Relaxed point defects in LuTaO4 (P2/c)

Each is one defect in a periodic cell, named by the atoms that it adds and removes. Nearby atoms may have rearranged, and its site needn't be the most stable one. Unless it was free, the lattice is the bulk crystal's, which may come from another functional.

One interstitial Lu atom (Lu17O64Ta16, charge +2, atomic moments summing to 0.8 μB), loosely relaxed in r2SCAN:
97
Lattice="0 10.8529 0 -10.1082 5.4265 0.0358 -1.0641 5.4265 10.4102" pbc="T T T"
O -3.718 2.359 0.016
O -3.774 7.865 0.037
O -6.428 8.505 0.045
O -1.357 8.538 0.049
O -6.39 13.937 0.031
O -3.808 5.052 0.405
O -8.888 5.028 0.511
O -8.893 10.462 0.493
O -3.852 10.464 0.509
Ta -2.641 3.843 1.241
Lu -10.222 6.703 1.327
Lu -5.21 6.698 1.296
Ta -7.714 9.264 1.311
Lu -10.228 12.142 1.308
Lu -5.201 12.143 1.318
Ta -7.716 14.663 1.312
Ta -2.682 9.27 1.351
O -6.546 5.029 2.115
O -1.472 5.038 2.081
O -6.539 10.463 2.132
O -1.519 10.484 2.188
O -3.962 13.968 2.549
O -1.546 2.439 2.556
O -6.621 7.831 2.64
O -1.603 7.786 2.574
O -9 8.506 2.579
O -9.04 13.937 2.596
O -3.941 8.534 2.66
O -6.664 13.262 2.652
O -4.113 5.842 3.034
O -9.188 11.299 3.092
O -4.137 11.312 3.116
O -9.168 16.738 3.109
Ta -2.925 12.58 3.75
Ta -2.875 6.988 3.837
Lu -0.397 4.162 3.858
Ta -7.939 7.074 3.875
Lu -5.475 9.598 3.883
Lu -0.411 9.623 3.899
Ta -8.012 12.505 3.888
Lu -5.489 15.018 3.878
O -1.744 5.789 4.719
O -6.842 11.269 4.709
O -6.811 16.695 4.711
O -1.747 11.411 4.815
O -9.261 7.848 5.137
O -4.188 7.59 5.212
O -1.822 8.38 5.165
O -4.31 13.123 5.197
O -9.283 13.22 5.2
O -1.989 13.967 5.171
O -6.884 8.46 5.256
O -6.945 13.908 5.273
O -4.357 10.169 5.743
O -9.415 10.412 5.694
O -4.443 15.833 5.653
O -9.413 15.864 5.688
Lu -5.775 6.642 6.523
Ta -3.191 8.81 6.5
Ta -8.218 9.22 6.496
Lu -3.191 11.772 6.503
Lu -10.715 12.066 6.511
Lu -6.024 12.173 6.507
Ta -8.274 14.647 6.539
Ta -3.192 14.783 6.498
Lu -10.47 17.6 6.53
O -1.944 4.981 7.346
O -2.026 10.169 7.257
O -7.079 10.436 7.347
O -7.078 15.841 7.34
O -2.194 7.593 7.79
O -7.208 7.793 7.836
O -4.558 8.384 7.838
O -2.072 13.126 7.806
O -9.607 13.889 7.781
O -4.391 13.973 7.832
O -9.546 19.334 7.764
O -7.232 13.276 7.895
O -4.639 11.416 8.187
O -9.684 11.268 8.325
O -4.643 16.646 8.281
O -9.652 16.696 8.328
Lu -5.976 9.62 9.101
Lu -5.988 15.02 9.14
Ta -8.482 17.932 9.149
Ta -3.51 6.989 9.163
Ta -8.554 12.501 9.157
Lu -11.023 15.024 9.151
Lu -11.007 20.442 9.157
Ta -3.458 12.583 9.25
O -7.326 11.311 9.923
O -2.251 11.31 9.884
O -7.307 16.725 9.944
O -2.276 16.691 9.966
O -2.44 8.529 10.349
O -9.871 13.258 10.394
O -9.831 18.687 10.384

One interstitial Ta atom (Lu16O64Ta17, charge +5), loosely relaxed in r2SCAN:
97
Lattice="0 10.8529 0 -10.1082 5.4265 0.0358 -1.0641 5.4265 10.4102" pbc="T T T"
O -3.745 2.369 0.099
O -3.773 7.824 0.111
O -6.421 8.491 0.084
O -6.395 13.922 0.062
O -3.753 5.109 0.294
O -8.854 5.076 0.512
O -8.873 10.491 0.474
O -3.855 10.474 0.53
Ta -2.663 3.893 1.217
Lu -10.169 6.703 1.328
Lu -5.26 6.716 1.305
Ta -7.716 9.282 1.315
Lu -10.189 12.138 1.283
Lu -5.237 12.139 1.342
Ta -7.712 14.677 1.313
Ta -2.657 9.312 1.36
O -1.448 5.031 2.05
O -6.571 5.078 2.113
O -6.551 10.489 2.151
O -1.534 10.505 2.264
O -1.559 2.383 2.475
O -1.581 7.781 2.489
O -9.013 8.486 2.545
O -9.032 13.916 2.561
O -6.611 7.874 2.673
O -3.89 8.597 2.706
O -6.64 13.319 2.68
O -3.929 14.032 2.661
O -4.098 5.859 2.994
O -9.141 11.297 3.06
O -9.171 16.734 3.128
O -4.134 11.395 3.17
Ta -2.875 12.663 3.703
Ta -2.834 6.994 3.771
Ta -7.951 7.096 3.875
Lu -10.466 9.64 3.879
Lu -5.496 9.605 3.858
Ta -7.983 12.501 3.878
Lu -10.451 14.978 3.897
Lu -5.545 15.107 3.863
O -1.678 5.855 4.673
O -6.806 11.285 4.72
O -6.851 16.7 4.731
O -1.888 11.461 4.986
O -2.058 14.071 4.992
O -9.27 7.893 5.113
O -1.842 8.421 5.113
O -4.188 7.473 5.232
O -9.276 13.237 5.162
O -6.875 8.458 5.279
O -6.925 13.913 5.297
O -4.162 12.872 5.478
O -4.299 10.086 5.731
O -9.355 10.441 5.669
O -4.484 15.716 5.702
O -9.467 15.862 5.679
Lu -5.837 6.601 6.543
Ta -3.195 8.54 6.501
Ta -8.197 9.237 6.506
Ta -3.191 11.439 6.493
Lu -10.661 12.026 6.494
Lu -6.087 12.213 6.519
Ta -8.303 14.663 6.533
Ta -3.195 14.68 6.506
Lu -10.412 17.638 6.521
O -1.901 4.86 7.302
O -2.092 10.085 7.269
O -7.032 10.436 7.358
O -7.141 15.865 7.367
O -2.233 12.865 7.521
O -9.573 19.337 7.742
O -2.209 7.463 7.764
O -9.627 13.879 7.758
O -7.222 7.811 7.873
O -4.548 8.419 7.889
O -7.232 13.32 7.925
O -4.504 11.455 8.003
O -4.328 14.064 8.018
O -9.643 11.269 8.307
O -9.682 16.707 8.314
O -4.709 16.704 8.322
Lu -6.041 9.559 9.133
Ta -3.556 6.989 9.234
Ta -8.546 12.519 9.165
Lu -10.996 15.033 9.18
Lu -6.029 15.065 9.162
Ta -8.511 17.927 9.158
Lu -10.954 20.527 9.181
Ta -3.528 12.632 9.3
O -2.237 11.394 9.827
O -7.316 11.313 9.913
O -7.347 16.728 9.977
O -2.281 16.715 10
O -2.501 8.599 10.284
O -2.462 14.017 10.333
O -9.884 13.299 10.368
O -9.85 18.743 10.357

One interstitial Ta atom (Lu16O64Ta17, charge +4, atomic moments summing to 0.8 μB), loosely relaxed in r2SCAN:
97
Lattice="0 10.8529 0 -10.1082 5.4265 0.0358 -1.0641 5.4265 10.4102" pbc="T T T"
O -3.737 2.352 0.067
O -3.76 7.794 0.068
O -6.419 8.492 0.082
O -6.394 13.928 0.06
O -3.781 5.069 0.337
O -8.857 5.074 0.525
O -8.885 10.478 0.474
O -3.855 10.453 0.535
Ta -2.65 3.861 1.236
Lu -10.206 6.716 1.347
Lu -5.234 6.703 1.307
Ta -7.721 9.276 1.314
Ta -2.644 9.275 1.333
Lu -10.204 12.135 1.283
Ta -7.715 14.673 1.325
Lu -5.218 12.14 1.351
O -1.459 5.041 2.052
O -6.56 5.062 2.121
O -6.552 10.482 2.146
O -1.496 10.462 2.2
O -1.572 2.414 2.524
O -1.59 7.771 2.507
O -9.011 8.495 2.56
O -9.036 13.926 2.58
O -3.966 14.011 2.605
O -6.614 7.863 2.665
O -3.904 8.569 2.673
O -6.652 13.298 2.677
O -4.107 5.853 3.025
O -9.16 11.296 3.069
O -9.17 16.739 3.129
O -4.142 11.368 3.183
Ta -2.852 6.999 3.796
Ta -2.944 12.671 3.774
Ta -7.946 7.092 3.878
Lu -10.494 9.617 3.879
Lu -5.49 9.593 3.853
Ta -7.993 12.493 3.886
Lu -10.469 15.007 3.915
Lu -5.532 15.083 3.874
O -1.703 5.835 4.689
O -6.816 11.277 4.725
O -6.832 16.706 4.727
O -1.77 11.41 4.901
O -9.266 7.877 5.127
O -1.821 8.397 5.139
O -2.048 14.056 5.062
O -4.186 7.549 5.226
O -9.272 13.223 5.183
O -6.881 8.464 5.277
O -6.931 13.913 5.293
O -4.274 13.011 5.427
O -4.296 10.127 5.71
O -9.379 10.427 5.676
O -4.467 15.781 5.689
O -9.425 15.859 5.683
Ta -3.179 11.542 6.333
Lu -5.812 6.626 6.537
Ta -3.171 8.632 6.524
Ta -8.212 9.23 6.508
Lu -10.672 12.034 6.496
Lu -6.067 12.196 6.53
Ta -8.279 14.654 6.543
Ta -3.209 14.731 6.524
Lu -10.412 17.609 6.524
O -1.914 4.899 7.337
O -2.109 10.142 7.254
O -7.047 10.426 7.362
O -7.114 15.863 7.364
O -2.25 12.887 7.504
O -2.186 7.525 7.786
O -9.614 13.884 7.771
O -9.583 19.33 7.752
O -7.229 7.804 7.867
O -4.56 8.399 7.864
O -7.222 13.312 7.93
O -4.507 11.443 7.995
O -4.34 14.078 8.001
O -9.645 11.273 8.311
O -9.673 16.701 8.326
O -4.688 16.692 8.313
Lu -6.028 9.562 9.134
Ta -3.539 6.987 9.214
Ta -8.547 12.519 9.173
Ta -3.524 12.588 9.236
Lu -11.015 15.03 9.158
Lu -6.021 15.057 9.165
Ta -8.505 17.928 9.166
Lu -10.953 20.527 9.194
O -2.236 11.373 9.823
O -7.313 11.313 9.915
O -7.335 16.732 9.978
O -2.277 16.71 9.993
O -2.476 8.57 10.313
O -2.449 13.989 10.322
O -9.882 13.286 10.381
O -9.845 18.735 10.371

O in place of one Lu atom (Lu15O65Ta16, charge +1), loosely relaxed in r2SCAN:
96
Lattice="0 10.8529 0 -10.1082 5.4265 0.0358 -1.0641 5.4265 10.4102" pbc="T T T"
O -6.363 8.457 0.063
O -1.328 8.463 0.075
O -6.322 13.855 0.071
O -3.864 4.975 0.506
O -3.893 10.392 0.489
O -8.886 10.512 0.531
O -8.986 15.943 0.781
Ta -2.634 3.746 1.288
Lu -5.171 6.687 1.278
Lu -0.164 6.72 1.287
Ta -7.753 9.233 1.311
Ta -2.652 9.246 1.303
Lu -5.143 12.075 1.293
Ta -7.569 14.48 1.413
O -9.532 6.026 1.647
O -6.528 4.976 2.126
O -1.481 5.033 2.058
O -6.518 10.417 2.102
O -1.575 10.409 2.237
O -4.043 13.883 2.541
O -3.956 8.473 2.57
O -6.695 13.182 2.613
O -9.034 13.915 2.627
O -1.652 2.509 2.687
O -6.586 7.803 2.652
O -1.602 7.787 2.664
O -8.896 8.588 2.748
O -9.081 16.63 2.946
O -4.138 5.854 3.098
O -9.22 11.303 3.129
O -4.109 11.286 3.101
Lu -0.451 4.159 3.854
Ta -2.954 7.054 3.906
Lu -0.49 9.531 3.926
Lu -5.411 9.626 3.877
Ta -2.903 12.509 3.882
Lu -5.412 15.017 3.937
Ta -7.871 7.236 3.978
Ta -8.04 12.465 3.957
O -1.769 5.84 4.715
O -6.818 5.88 4.696
O -6.806 11.292 4.726
O -1.741 11.284 4.722
O -9.287 7.781 5.237
O -4.268 7.8 5.174
O -6.938 8.523 5.211
O -1.895 8.46 5.249
O -9.328 13.197 5.221
O -4.245 13.241 5.16
O -6.954 13.927 5.209
O -1.862 13.879 5.273
O -9.42 15.86 5.619
O -9.459 10.433 5.722
O -4.388 10.423 5.703
O -4.385 15.853 5.706
Lu -0.696 6.682 6.513
Ta -8.299 9.236 6.544
Ta -3.216 9.207 6.527
Lu -5.717 12.113 6.511
Lu -0.693 12.12 6.493
Ta -3.196 14.634 6.509
Ta -8.259 14.661 6.49
Lu -5.694 6.685 6.556
O -2.007 4.989 7.302
O -7.074 10.41 7.341
O -2.008 10.406 7.311
O -7.07 15.845 7.306
O -7.228 7.779 7.83
O -2.168 7.752 7.812
O -4.545 8.482 7.768
O -7.202 13.219 7.833
O -9.574 13.924 7.76
O -4.518 13.896 7.77
O -9.584 19.389 7.825
O -2.143 13.252 7.861
O -4.653 11.274 8.302
O -9.708 16.749 8.308
O -4.675 16.728 8.318
O -9.753 11.306 8.409
Lu -5.958 9.583 9.127
Ta -8.524 12.545 9.132
Ta -3.47 12.482 9.112
Lu -5.996 15.02 9.103
Lu -1.009 15.048 9.111
Ta -8.518 17.935 9.12
Ta -3.403 7.02 9.172
Lu -11.03 15.023 9.155
O -2.234 11.324 9.891
O -2.375 16.571 9.926
O -7.351 16.707 9.904
O -7.419 11.247 9.962
O -2.519 8.604 10.27
O -9.794 13.385 10.344
O -4.769 7.747 10.412
O -4.775 13.207 10.371
O -9.805 18.83 10.405

O in place of one Lu atom (Lu15O65Ta16, charge -1), loosely relaxed in r2SCAN:
96
Lattice="0 10.8529 0 -10.1082 5.4265 0.0358 -1.0641 5.4265 10.4102" pbc="T T T"
O -3.716 2.311 0.016
O -6.338 8.453 0.081
O -1.338 8.484 0.052
O -6.343 13.875 0.06
O -3.875 4.97 0.516
O -3.909 10.382 0.494
O -8.882 10.523 0.547
O -8.978 15.84 0.807
Ta -2.642 3.738 1.281
Lu -5.177 6.686 1.279
Lu -0.162 6.717 1.289
Ta -7.763 9.209 1.307
Ta -2.662 9.245 1.312
Lu -5.156 12.073 1.304
Ta -7.596 14.492 1.416
O -9.269 6.167 1.631
O -1.482 5.03 2.04
O -6.536 4.969 2.137
O -6.526 10.399 2.095
O -1.651 10.408 2.264
O -4.06 13.883 2.542
O -6.613 7.777 2.647
O -1.607 7.776 2.635
O -3.976 8.472 2.583
O -6.694 13.159 2.62
O -1.659 2.525 2.689
O -9.025 13.886 2.662
O -8.897 8.612 2.769
O -4.136 5.855 3.108
O -9.236 11.298 3.138
O -4.146 11.3 3.12
O -9.145 16.636 3.056
Lu -0.464 4.161 3.84
Ta -2.945 7.064 3.901
Ta -7.908 7.163 3.949
Lu -5.437 9.611 3.883
Lu -0.496 9.568 3.867
Ta -2.908 12.505 3.873
Lu -5.408 15.015 3.937
Ta -8.042 12.458 3.951
O -6.785 5.88 4.709
O -1.763 5.851 4.711
O -6.802 11.285 4.728
O -1.758 11.298 4.739
O -4.261 7.787 5.184
O -6.939 8.503 5.213
O -1.898 8.479 5.216
O -9.306 13.168 5.246
O -4.236 13.233 5.173
O -6.95 13.928 5.2
O -9.268 7.74 5.257
O -1.858 13.892 5.262
O -9.426 15.848 5.613
O -9.463 10.403 5.717
O -4.394 10.411 5.705
O -4.376 15.842 5.719
Lu -5.698 6.687 6.55
Lu -0.684 6.673 6.517
Ta -8.282 9.218 6.532
Ta -3.213 9.196 6.521
Lu -5.711 12.102 6.506
Lu -0.698 12.113 6.487
Ta -3.181 14.626 6.518
Ta -8.262 14.657 6.479
O -1.98 4.965 7.308
O -7.064 10.402 7.327
O -2 10.387 7.31
O -7.074 15.841 7.305
O -9.576 13.939 7.745
O -2.186 7.728 7.768
O -7.231 7.768 7.825
O -4.556 8.489 7.769
O -7.201 13.221 7.82
O -2.147 13.226 7.83
O -4.514 13.907 7.788
O -9.568 19.407 7.847
O -4.645 11.276 8.299
O -4.689 16.731 8.316
O -9.71 16.757 8.305
O -9.742 11.329 8.41
Lu -5.962 9.598 9.128
Ta -3.463 12.492 9.111
Ta -8.514 12.567 9.134
Lu -5.994 15.025 9.108
Ta -8.524 17.946 9.122
Ta -3.416 7.037 9.156
Lu -11.014 15.036 9.166
Lu -0.978 15.093 9.162
O -7.383 11.278 9.941
O -2.221 11.343 9.885
O -2.362 16.618 9.897
O -7.356 16.716 9.903
O -2.553 8.651 10.226
O -9.794 13.444 10.295
O -4.775 13.186 10.377
O -9.818 18.805 10.414

O in place of one Lu atom (Lu15O65Ta16, charge -3), loosely relaxed in r2SCAN:
96
Lattice="0 10.8529 0 -10.1082 5.4265 0.0358 -1.0641 5.4265 10.4102" pbc="T T T"
O -3.726 2.277 0.039
O -1.354 8.494 0.042
O -8.733 13.1 0.097
O -6.382 13.879 0.057
O -8.716 4.889 0.286
O -3.867 4.953 0.536
O -3.937 10.372 0.526
O -9.009 10.307 0.589
O -8.763 7.407 0.979
Ta -2.647 3.72 1.291
Lu -5.216 6.661 1.331
Lu -0.176 6.689 1.285
Ta -2.658 9.254 1.327
Ta -7.721 14.644 1.319
Ta -7.781 9.167 1.427
Lu -5.204 12.094 1.352
O -1.49 5.014 2.046
O -6.499 4.964 2.136
O -6.508 10.379 2.142
O -1.665 10.441 2.263
O -1.621 7.779 2.587
O -3.972 8.495 2.613
O -4.05 13.883 2.568
O -9.04 13.976 2.622
O -1.646 2.521 2.693
O -6.588 7.747 2.699
O -6.683 13.176 2.653
O -4.115 5.861 3.12
O -8.759 8.788 3.08
O -9.244 11.374 3.117
O -4.157 11.303 3.154
O -9.103 16.685 3.228
Lu -0.401 9.693 3.849
Lu -0.473 4.189 3.853
Ta -2.931 7.094 3.888
Lu -5.496 9.556 3.921
Ta -7.999 12.495 3.919
Ta -2.906 12.505 3.882
Lu -5.459 15.022 3.923
Ta -7.992 7.056 3.962
O -1.737 5.889 4.691
O -6.833 11.272 4.74
O -6.748 5.856 4.775
O -1.742 11.332 4.762
O -4.242 7.763 5.204
O -1.892 8.52 5.175
O -9.294 13.202 5.217
O -4.222 13.204 5.209
O -6.93 13.909 5.239
O -6.888 8.484 5.345
O -1.863 13.92 5.26
O -9.222 7.661 5.4
O -9.454 10.353 5.693
O -4.411 10.388 5.713
O -4.382 15.829 5.72
O -9.494 15.807 5.769
Lu -5.735 6.69 6.548
Ta -3.212 9.175 6.5
Lu -10.767 12.107 6.512
Lu -5.723 12.073 6.496
Lu -0.685 12.114 6.545
Ta -8.275 14.625 6.515
Ta -3.2 14.624 6.52
Ta -8.273 9.188 6.561
O -1.992 4.982 7.272
O -2.034 10.396 7.298
O -7.049 10.393 7.35
O -7.097 15.812 7.364
O -2.18 7.723 7.746
O -4.537 8.48 7.781
O -7.214 13.155 7.817
O -2.174 13.229 7.839
O -9.585 13.888 7.761
O -4.538 13.919 7.813
O -7.201 7.776 7.896
O -9.574 19.34 7.892
O -9.638 11.235 8.204
O -4.652 11.279 8.305
O -4.717 16.723 8.336
O -9.726 16.71 8.36
Ta -3.432 7.029 9.144
Lu -5.973 9.549 9.141
Lu -0.973 9.619 9.08
Ta -8.482 12.414 9.092
Ta -3.507 12.511 9.123
Lu -0.978 15.067 9.117
Lu -6.031 15.012 9.157
Ta -8.52 17.906 9.17
O -7.254 11.264 9.919
O -2.259 11.348 9.877
O -2.373 16.607 9.865
O -10.065 13.22 9.983
O -7.365 16.673 9.965
O -2.588 8.651 10.208
O -4.828 13.198 10.393
O -7.589 13.868 10.429

O in place of one Lu atom (Lu15O65Ta16, charge -5), loosely relaxed in r2SCAN:
96
Lattice="0 10.8529 0 -10.1082 5.4265 0.0358 -1.0641 5.4265 10.4102" pbc="T T T"
O -6.336 8.44 0.03
O -8.705 4.96 0.389
O -3.852 4.937 0.539
O -3.861 10.352 0.488
O -8.856 10.393 0.579
Lu -5.179 6.621 1.263
Ta -2.631 9.181 1.297
Lu -5.178 11.994 1.298
Lu -10.207 12.054 1.315
Ta -7.71 14.615 1.333
Ta -2.705 3.642 1.409
Ta -7.764 9.073 1.368
O -1.27 4.854 1.877
O -6.493 10.255 2.106
O -6.43 4.839 2.157
O -1.5 10.241 2.191
O -1.86 12.815 2.185
O -4.39 13.707 2.328
O -6.885 12.917 2.394
O -6.678 7.629 2.539
O -1.673 7.615 2.485
O -3.956 8.525 2.627
O -9.074 13.932 2.628
O -8.914 8.602 2.868
O -4.137 5.954 3.1
O -9.25 11.308 3.182
O -4.135 11.28 3.173
O -9.025 16.597 3.219
O -2.737 3.808 3.517
Ta -2.863 12.579 3.776
Lu -0.544 4.219 3.859
Ta -7.943 7.003 3.935
Ta -2.912 7.111 3.888
Lu -5.409 9.609 3.919
Ta -7.984 12.468 3.887
Lu -5.176 15.027 3.925
Lu -10.462 15.112 3.917
O -6.636 5.885 4.73
O -1.679 5.958 4.712
O -6.762 11.308 4.727
O -1.688 11.346 4.663
O -1.884 8.559 5.125
O -6.917 13.952 5.096
O -4.231 7.808 5.193
O -6.872 8.532 5.211
O -9.271 13.184 5.241
O -4.203 13.232 5.222
O -9.129 7.601 5.4
O -1.657 13.759 5.413
O -9.431 10.334 5.711
O -4.36 10.413 5.737
O -4.258 5.004 5.778
O -9.435 15.784 5.787
Lu -5.653 6.673 6.54
Ta -8.213 9.16 6.518
Ta -3.166 9.182 6.501
Lu -10.717 12.08 6.543
Lu -5.664 12.076 6.51
Ta -8.199 14.585 6.482
Ta -3.093 14.553 6.506
Lu -10.767 17.488 6.543
O -1.897 4.922 7.27
O -1.957 10.346 7.319
O -6.997 10.36 7.316
O -7.003 15.781 7.283
O -2.155 7.692 7.703
O -4.51 8.475 7.749
O -7.184 7.729 7.803
O -7.178 13.171 7.785
O -2.126 13.171 7.843
O -9.526 13.902 7.803
O -4.459 13.908 7.819
O -9.519 19.373 7.88
O -9.658 11.302 8.296
O -4.613 11.264 8.304
O -4.68 16.734 8.34
O -9.7 16.711 8.363
Ta -8.502 12.51 9.146
Ta -3.434 12.473 9.129
Lu -5.96 15.023 9.111
Ta -8.51 17.938 9.134
Ta -3.391 7.064 9.155
Lu -5.923 9.538 9.16
Lu -11.001 14.985 9.212
Lu -11.007 20.497 9.208
O -2.313 16.628 9.831
O -7.267 11.286 9.879
O -2.171 11.328 9.853
O -7.322 16.688 9.871
O -2.606 8.661 10.168
O -4.833 7.736 10.356
O -4.76 13.143 10.408
O -9.792 13.309 10.355
O -2.398 13.908 10.39
O -9.841 18.597 10.434
O -7.499 19.359 10.362

O in place of one Lu atom (Lu15O65Ta16, charge -2, atomic moments summing to 0.9 μB), loosely relaxed in r2SCAN:
96
Lattice="0 10.8529 0 -10.1082 5.4265 0.0358 -1.0641 5.4265 10.4102" pbc="T T T"
O -1.302 8.475 0.044
O -6.336 8.461 0.081
O -8.702 13.111 0.116
O -8.661 4.91 0.173
O -3.854 4.97 0.5
O -3.906 10.382 0.499
O -8.944 10.405 0.567
Ta -2.649 3.728 1.267
Lu -5.181 6.706 1.265
Lu -0.176 6.69 1.264
Ta -7.735 9.186 1.32
Ta -2.625 9.269 1.295
Lu -5.206 12.118 1.302
Ta -7.727 14.653 1.26
O -1.487 5.015 2.026
O -6.466 4.972 2.062
O -6.553 10.449 2.079
O -1.613 10.413 2.271
O -8.606 6.05 2.374
O -4.044 13.893 2.542
O -1.6 7.776 2.631
O -3.937 8.51 2.59
O -6.684 13.209 2.626
O -1.644 2.511 2.678
O -6.541 7.87 2.672
O -9.019 14.097 2.651
O -8.87 8.673 2.834
O -4.147 5.865 3.087
O -4.151 11.316 3.1
O -9.241 11.396 3.115
O -9.422 16.83 3.469
Lu -0.478 4.196 3.822
Ta -2.979 7.076 3.88
Lu -0.535 9.505 3.927
Lu -5.451 9.636 3.852
Ta -7.99 12.525 3.903
Ta -2.9 12.502 3.864
Lu -5.46 15.003 3.87
Ta -7.885 7.259 4.001
O -6.815 5.887 4.676
O -1.78 5.859 4.666
O -6.823 11.306 4.715
O -1.783 11.284 4.759
O -4.286 7.775 5.183
O -6.939 8.549 5.234
O -1.93 8.451 5.239
O -9.318 13.208 5.211
O -4.239 13.208 5.166
O -6.947 13.931 5.221
O -1.868 13.901 5.234
O -9.244 7.742 5.377
O -9.487 10.387 5.681
O -4.414 10.404 5.697
O -9.509 15.799 5.726
O -4.418 15.823 5.679
Lu -5.725 6.672 6.545
Lu -0.71 6.686 6.451
Ta -3.249 9.193 6.532
Lu -5.741 12.108 6.507
Lu -0.704 12.086 6.514
Ta -8.282 14.624 6.516
Ta -3.22 14.62 6.48
Ta -8.324 9.235 6.571
O -2.026 4.982 7.249
O -7.055 10.407 7.313
O -2.026 10.365 7.327
O -7.087 15.837 7.299
O -2.198 7.708 7.768
O -7.23 7.774 7.817
O -4.569 8.479 7.775
O -7.239 13.216 7.83
O -2.165 13.229 7.809
O -9.596 13.925 7.794
O -4.535 13.903 7.773
O -9.575 19.395 7.907
O -9.709 11.321 8.207
O -4.64 11.275 8.276
O -9.729 16.735 8.333
O -4.704 16.72 8.299
Ta -3.431 7.017 9.148
Lu -5.987 9.59 9.127
Ta -8.567 12.479 9.134
Ta -3.468 12.483 9.097
Lu -6.007 15.009 9.115
Lu -1.005 15.087 9.087
Ta -8.516 17.916 9.144
Lu -11.021 14.996 9.175
O -7.275 11.323 9.877
O -2.239 11.32 9.866
O -2.391 16.589 9.897
O -7.339 16.684 9.899
O -2.553 8.617 10.223
O -4.788 7.726 10.422
O -4.753 13.193 10.375
O -9.787 13.328 10.362
O -7.426 19.312 10.429

O in place of one Lu atom (Lu15O65Ta16, charge -4, atomic moments summing to 0.9 μB), loosely relaxed in r2SCAN:
96
Lattice="0 10.8529 0 -10.1082 5.4265 0.0358 -1.0641 5.4265 10.4102" pbc="T T T"
O -6.331 8.433 0.045
O -8.712 13.123 0.067
O -8.718 4.918 0.336
O -3.852 4.925 0.495
O -3.908 10.352 0.474
O -8.921 10.367 0.59
Ta -2.638 3.659 1.235
Lu -0.134 6.668 1.249
Lu -5.161 6.643 1.258
Ta -2.626 9.232 1.257
Lu -5.177 12.064 1.298
Ta -7.697 14.628 1.311
Ta -7.744 9.098 1.352
O -1.477 4.993 1.954
O -6.432 4.913 2.107
O -6.515 10.338 2.078
O -1.62 10.43 2.163
O -4.119 13.793 2.411
O -1.582 7.793 2.531
O -1.629 2.455 2.583
O -6.634 7.69 2.568
O -3.943 8.503 2.58
O -6.707 13.095 2.557
O -9.016 13.943 2.626
O -8.871 8.628 2.877
O -4.074 5.883 3.091
O -9.229 11.326 3.109
O -4.139 11.311 3.132
O -9.074 16.63 3.158
Lu -0.533 4.19 3.778
Ta -2.884 7.121 3.849
Lu -0.415 9.686 3.773
Ta -7.975 7.005 3.901
Lu -5.447 9.571 3.873
Ta -7.967 12.45 3.881
Ta -2.893 12.54 3.86
Lu -5.334 15.043 3.907
O -2.873 3.825 4.296
O -1.623 5.986 4.633
O -6.688 5.847 4.678
O -6.784 11.248 4.702
O -1.742 11.282 4.688
O -1.865 8.544 5.121
O -4.195 7.724 5.184
O -6.857 8.487 5.227
O -6.867 13.892 5.176
O -9.205 13.099 5.264
O -9.092 7.518 5.433
O -4.121 12.967 5.366
O -1.51 13.743 5.4
O -9.44 10.272 5.657
O -4.416 10.313 5.703
O -9.476 15.703 5.715
O -4.487 15.782 5.834
Ta -3.134 14.571 6.4
Lu -5.711 6.667 6.502
Ta -8.231 9.133 6.502
Ta -3.172 9.156 6.478
Lu -5.721 12.026 6.515
Lu -10.725 12.065 6.499
Ta -8.216 14.568 6.481
Lu -10.761 17.414 6.543
O -1.948 4.937 7.196
O -1.974 10.325 7.316
O -7.038 10.356 7.312
O -7.081 15.813 7.292
O -2.162 7.66 7.673
O -7.161 7.753 7.842
O -4.503 8.471 7.757
O -7.18 13.184 7.82
O -2.115 13.191 7.784
O -9.533 13.894 7.802
O -4.445 13.933 7.818
O -9.508 19.36 7.887
O -9.672 11.295 8.262
O -4.62 11.264 8.286
O -4.729 16.738 8.323
O -9.689 16.698 8.352
Ta -3.415 7.013 9.081
Lu -5.957 9.543 9.108
Ta -8.519 12.489 9.144
Ta -3.439 12.497 9.07
Lu -5.981 15 9.078
Lu -0.93 15.063 9.09
Ta -8.492 17.919 9.136
Lu -10.971 14.991 9.178
O -2.186 11.33 9.828
O -2.347 16.59 9.801
O -7.271 11.28 9.878
O -7.325 16.675 9.896
O -2.548 8.615 10.154
O -4.775 7.7 10.372
O -4.734 13.149 10.386
O -9.784 13.302 10.359
O -2.366 13.91 10.395
O -7.439 19.319 10.412
